Relaxed surfaces of CsTa14Si14N35 (P-6)

Miller indices refer to the conventional cell with roughly a = 7.8 Å, c = 15.9 Å. A slab's termination, or an adsorbate's site, needn't be the most stable one. Unless it was free, the lattice is the bulk crystal's, which may come from another functional.

A (0001) slab with O added as an adsorbate (2 Cs, 70 N, 1 O, 28 Si and 28 Ta atoms, net moment 1.7 μB), relaxed in RPBE with the first 71 atoms held:
129
Lattice="7.8715 0 0 0 13.6338 0 0 0 32.7248" pbc="T T F"
Cs 3.922 11.358 7.317
N 1.69 0.32 10.118
N 6.745 1.293 10.124
N 3.935 2.267 10.124
N 1.123 3.245 10.122
N 6.182 4.219 10.124
N 3.372 5.194 10.124
N 0.56 6.17 10.124
N 5.621 7.147 10.127
N 2.813 8.121 10.121
N 0.002 9.095 10.127
N 5.054 10.075 10.122
N 2.265 11.04 10.12
N 7.311 12.009 10.121
N 4.495 12.969 10.12
Si 0.561 1.627 10.647
Si 5.621 2.599 10.648
Si 2.809 3.571 10.644
Si 7.869 4.544 10.643
Si 5.058 5.516 10.646
Si 2.247 6.488 10.646
Si 3.37 0.657 10.663
Si 7.309 7.463 10.652
Si 4.497 8.431 10.665
Si 1.686 9.406 10.667
Si 6.756 10.388 10.67
Si 3.939 11.362 10.727
Si 1.124 12.342 10.666
Si 6.193 13.313 10.666
N 3.376 0.64 12.399
N 0.564 1.617 12.391
N 5.621 2.593 12.392
N 2.812 3.568 12.39
N 0 4.545 12.388
N 5.059 5.521 12.391
N 2.25 6.498 12.391
N 7.31 7.472 12.395
N 4.498 8.449 12.402
N 1.69 9.421 12.403
N 6.743 10.39 12.405
N 3.936 11.362 12.435
N 1.128 12.331 12.401
N 6.181 13.303 12.401
Ta 0 -0.001 13.668
Ta 5.061 0.973 13.667
Ta 2.249 1.946 13.661
Ta 7.31 2.92 13.655
Ta 4.498 3.895 13.657
Ta 1.688 4.87 13.654
Ta 6.747 5.845 13.656
Ta 3.936 6.818 13.663
Ta 1.125 7.792 13.665
Ta 6.185 8.766 13.671
Ta 3.372 9.736 13.684
Ta 0.562 10.713 13.675
Ta 5.627 11.687 13.685
Ta 2.808 12.662 13.683
N 3.374 0.65 15.115
N 0.563 1.622 15.107
N 5.622 2.597 15.105
N 2.812 3.57 15.103
N 0 4.545 15.097
N 5.059 5.519 15.105
N 2.25 6.493 15.106
N 7.31 7.467 15.109
N 4.498 8.439 15.118
N 1.686 9.414 15.119
N 6.747 10.387 15.122
N 3.936 11.361 15.127
N 1.124 12.335 15.12
N 6.185 13.31 15.118
Ta 7.307 2.923 16.547
Ta 0.004 0.002 16.561
Ta 5.064 0.972 16.565
Ta 2.244 1.947 16.56
Ta 4.499 3.909 16.575
Ta 1.696 4.866 16.552
Ta 6.733 5.838 16.571
Ta 3.936 6.803 16.583
Ta 1.12 7.794 16.569
Ta 6.184 8.762 16.565
Ta 3.375 9.742 16.573
Ta 0.565 10.711 16.567
Ta 5.623 11.687 16.569
Ta 2.811 12.663 16.568
N 5.069 5.524 17.667
N 3.376 0.659 17.826
N 0.563 1.627 17.816
N 5.632 2.596 17.822
N 2.806 3.575 17.824
N 0.008 4.54 17.808
N 2.234 6.486 17.832
N 7.311 7.47 17.825
N 4.502 8.445 17.832
N 1.689 9.407 17.83
N 6.748 10.386 17.828
N 3.934 11.364 17.829
N 1.123 12.337 17.829
N 6.186 13.311 17.824
Si 3.377 0.658 19.581
Si 0.564 1.628 19.571
Si 5.626 2.627 19.588
Si 2.83 3.599 19.593
Si 7.843 4.546 19.561
Si 2.27 6.476 19.599
Si 7.278 7.45 19.59
Si 4.508 8.412 19.602
Si 1.686 9.405 19.586
Si 6.746 10.384 19.585
Si 3.936 11.359 19.584
Si 1.125 12.335 19.583
Si 6.186 13.313 19.58
N 1.688 0.33 20.084
N 6.749 1.302 20.077
N 3.94 2.283 20.085
N 1.124 3.254 20.074
N 6.206 4.206 20.141
N 0.551 6.16 20.093
N 5.625 7.155 20.143
N 2.811 8.107 20.092
N 7.87 9.081 20.083
N 5.058 10.061 20.082
N 2.248 11.033 20.087
N 7.309 12.011 20.087
N 4.498 12.988 20.085
N 3.353 5.193 20.164
Si 5.058 5.521 20.8
O 5.154 5.495 22.376
Cs 7.619 5.022 23.409

A (0001) slab (2 Cs, 70 N, 28 Si and 28 Ta atoms, net moment 1.9 μB), relaxed in RPBE with the first 71 atoms held:
128
Lattice="7.8715 0 0 0 13.6338 0 0 0 32.7248" pbc="T T F"
Cs 3.922 11.358 7.317
N 1.69 0.32 10.118
N 6.745 1.293 10.124
N 3.935 2.267 10.124
N 1.123 3.245 10.122
N 6.182 4.219 10.124
N 3.372 5.194 10.124
N 0.56 6.17 10.124
N 5.621 7.147 10.127
N 2.813 8.121 10.121
N 0.002 9.095 10.127
N 5.054 10.075 10.122
N 2.265 11.04 10.12
N 7.311 12.009 10.121
N 4.495 12.969 10.12
Si 0.561 1.627 10.647
Si 5.621 2.599 10.648
Si 2.809 3.571 10.644
Si 7.869 4.544 10.643
Si 5.058 5.516 10.646
Si 2.247 6.488 10.646
Si 3.37 0.657 10.663
Si 7.309 7.463 10.652
Si 4.497 8.431 10.665
Si 1.686 9.406 10.667
Si 6.756 10.388 10.67
Si 3.939 11.362 10.727
Si 1.124 12.342 10.666
Si 6.193 13.313 10.666
N 3.376 0.64 12.399
N 0.564 1.617 12.391
N 5.621 2.593 12.392
N 2.812 3.568 12.39
N 0 4.545 12.388
N 5.059 5.521 12.391
N 2.25 6.498 12.391
N 7.31 7.472 12.395
N 4.498 8.449 12.402
N 1.69 9.421 12.403
N 6.743 10.39 12.405
N 3.936 11.362 12.435
N 1.128 12.331 12.401
N 6.181 13.303 12.401
Ta 0 -0.001 13.668
Ta 5.061 0.973 13.667
Ta 2.249 1.946 13.661
Ta 7.31 2.92 13.655
Ta 4.498 3.895 13.657
Ta 1.688 4.87 13.654
Ta 6.747 5.845 13.656
Ta 3.936 6.818 13.663
Ta 1.125 7.792 13.665
Ta 6.185 8.766 13.671
Ta 3.372 9.736 13.684
Ta 0.562 10.713 13.675
Ta 5.627 11.687 13.685
Ta 2.808 12.662 13.683
N 3.374 0.65 15.115
N 0.563 1.622 15.107
N 5.622 2.597 15.105
N 2.812 3.57 15.103
N 0 4.545 15.097
N 5.059 5.519 15.105
N 2.25 6.493 15.106
N 7.31 7.467 15.109
N 4.498 8.439 15.118
N 1.686 9.414 15.119
N 6.747 10.387 15.122
N 3.936 11.361 15.127
N 1.124 12.335 15.12
N 6.185 13.31 15.118
Ta 7.307 2.918 16.542
Ta 1.69 4.87 16.541
Ta 6.743 5.845 16.544
Ta 7.871 0.001 16.564
Ta 5.06 0.975 16.562
Ta 2.249 1.948 16.555
Ta 4.497 3.896 16.551
Ta 3.935 6.815 16.558
Ta 1.124 7.789 16.559
Ta 6.184 8.763 16.565
Ta 3.373 9.736 16.572
Ta 0.561 10.712 16.569
Ta 5.623 11.687 16.573
Ta 2.81 12.661 16.571
N 3.373 0.655 17.831
N 0.562 1.632 17.824
N 5.625 2.604 17.823
N 2.807 3.574 17.822
N 0 4.545 17.792
N 5.063 5.514 17.825
N 2.245 6.486 17.826
N 7.312 7.457 17.828
N 4.499 8.434 17.836
N 1.685 9.41 17.834
N 6.747 10.385 17.837
N 3.935 11.361 17.838
N 1.123 12.338 17.835
N 6.185 13.315 17.835
Si 0.002 4.544 19.499
Si 3.373 0.647 19.575
Si 0.56 1.614 19.561
Si 5.621 2.589 19.559
Si 2.82 3.571 19.556
Si 5.059 5.525 19.56
Si 2.256 6.496 19.561
Si 7.306 7.473 19.564
Si 4.496 8.443 19.579
Si 1.685 9.416 19.578
Si 6.744 10.388 19.582
Si 3.933 11.361 19.584
Si 1.122 12.333 19.581
Si 6.182 13.305 19.581
N 1.684 0.33 20.1
N 6.748 1.304 20.105
N 3.937 2.278 20.1
N 1.117 3.257 20.104
N 6.199 4.222 20.105
N 3.375 5.192 20.106
N 0.558 6.151 20.108
N 5.625 7.136 20.109
N 2.809 8.11 20.102
N 7.87 9.084 20.102
N 5.058 10.061 20.104
N 2.246 11.036 20.102
N 7.307 12.011 20.103
N 4.495 12.987 20.102
Cs 7.853 4.526 22.909
